Relaxed structures: In0.5Ga0.5As/Zn0.5Cd0.5Se on InP(110)

Each layer is strained to the substrate's lattice, and an alloy is one quasirandom cell.

A superlattice of the two layers (As32Cd16Ga16In16Se32Zn16), relaxed in r2SCAN:
128
Lattice="8.3226 0 0 0 11.77 0 0 0 33.1615" pbc="T T T"
As 2.077 4.354 0.94
As 2.169 10.345 1.035
As 6.239 4.371 1.072
In 8.317 5.89 1.082
In 4.158 5.88 1.18
As 6.133 10.323 1.171
Ga 4.143 11.742 1.186
In 8.318 11.757 1.201
As 8.216 7.564 3.097
As 4.149 1.35 3.218
In 2.118 2.994 3.161
In 2.107 8.966 3.245
Ga 6.198 8.968 3.22
As 0.003 1.478 3.336
In 6.196 2.972 3.256
As 4.255 7.452 3.284
As 2.184 4.632 5.206
In 8.28 6.034 5.229
Ga 4.187 0.018 5.292
Ga 8.28 0.035 5.305
Ga 4.195 6.032 5.292
As 6.236 10.37 5.272
As 6.13 4.513 5.382
As 2.071 10.486 5.384
As 8.213 1.56 7.222
In 2.108 2.984 7.243
As 4.159 7.548 7.228
As 4.259 1.455 7.302
Ga 6.201 2.973 7.296
As 0 7.649 7.293
Ga 2.108 8.964 7.303
Ga 6.212 8.95 7.296
Ga 4.194 0.012 9.317
As 6.239 4.371 9.3
In 8.282 6.008 9.336
As 2.185 10.378 9.297
In 8.295 0.03 9.36
As 2.074 4.484 9.374
In 4.193 6.001 9.361
As 6.14 10.283 9.376
As 4.162 1.306 11.411
As 8.218 7.565 11.434
In 6.206 2.94 11.499
In 2.129 2.959 11.489
In 2.12 8.958 11.511
Ga 6.205 8.951 11.466
As 0.011 1.426 11.579
As 4.273 7.439 11.562
Ga 4.198 0.017 13.514
As 2.19 4.651 13.491
In 8.294 6.041 13.548
As 6.247 10.354 13.512
Ga 8.289 0.031 13.586
As 6.157 4.517 13.604
Ga 4.212 6.044 13.587
As 2.081 10.461 13.679
As 4.26 1.529 15.434
As 8.228 1.496 15.548
In 2.08 2.96 15.466
Ga 6.242 2.954 15.484
Ga 2.077 8.844 15.544
Ga 6.254 8.84 15.478
As 4.17 7.466 15.591
As 0.002 7.5 15.702
Zn 0.004 0.019 17.478
Cd 4.136 0.007 17.524
Se 6.244 4.442 17.513
Zn 0.003 5.897 17.55
Zn 4.164 5.9 17.47
Se 6.342 10.286 17.49
Se 2.083 4.488 17.647
Se 1.967 10.224 17.619
Se 0.006 1.534 19.444
Zn 6.282 2.952 19.496
Se 4.06 7.27 19.507
Se 4.16 1.673 19.582
Zn 2.045 2.954 19.598
Zn 2.045 8.671 19.554
Cd 6.293 8.666 19.584
Se 0.117 7.143 19.682
Se 6.355 4.323 21.521
Se 2.078 10.107 21.532
Cd 0.047 0.023 21.615
Cd 4.111 0.012 21.632
Cd 4.116 5.724 21.647
Se 1.959 4.202 21.718
Zn 0.035 5.715 21.684
Se 6.243 10.251 21.673
Se 4.051 1.52 23.784
Zn 2.05 2.91 23.823
Cd 6.286 2.92 23.77
Se 8.321 7.016 23.771
Cd 2.035 8.697 23.767
Cd 6.291 8.7 23.799
Se 0.124 1.4 23.867
Se 4.164 7.15 23.862
Se 2.086 4.337 25.843
Se 6.234 4.454 25.926
Zn 0.035 5.726 25.869
Zn 4.124 5.755 25.862
Se 1.952 10.219 25.928
Se 6.357 10.348 25.855
Cd 4.115 11.742 25.921
Zn 0.032 11.758 25.87
Se 0.001 1.544 27.767
Zn 6.275 2.936 27.842
Se 4.053 7.266 27.782
Zn 2.046 8.672 27.834
Zn 2.052 2.925 27.87
Se 0.13 7.126 27.898
Cd 6.297 8.662 27.89
Se 4.165 1.651 27.964
Se 2.084 10.108 29.806
Se 6.357 4.309 29.861
Zn 0.049 5.702 29.92
Cd 4.117 5.702 29.909
Cd 0.045 11.757 29.893
Se 1.974 4.167 30.003
Se 6.243 10.235 29.998
Cd 4.116 11.759 30.015
Se 8.318 7.166 31.916
Se 0.113 1.421 32.126
Cd 6.244 2.913 32.104
Se 4.17 7.218 32.073
Cd 2.068 8.815 32.105
Zn 2.083 2.908 32.157
Cd 6.261 8.823 32.218
Se 4.06 1.388 32.28
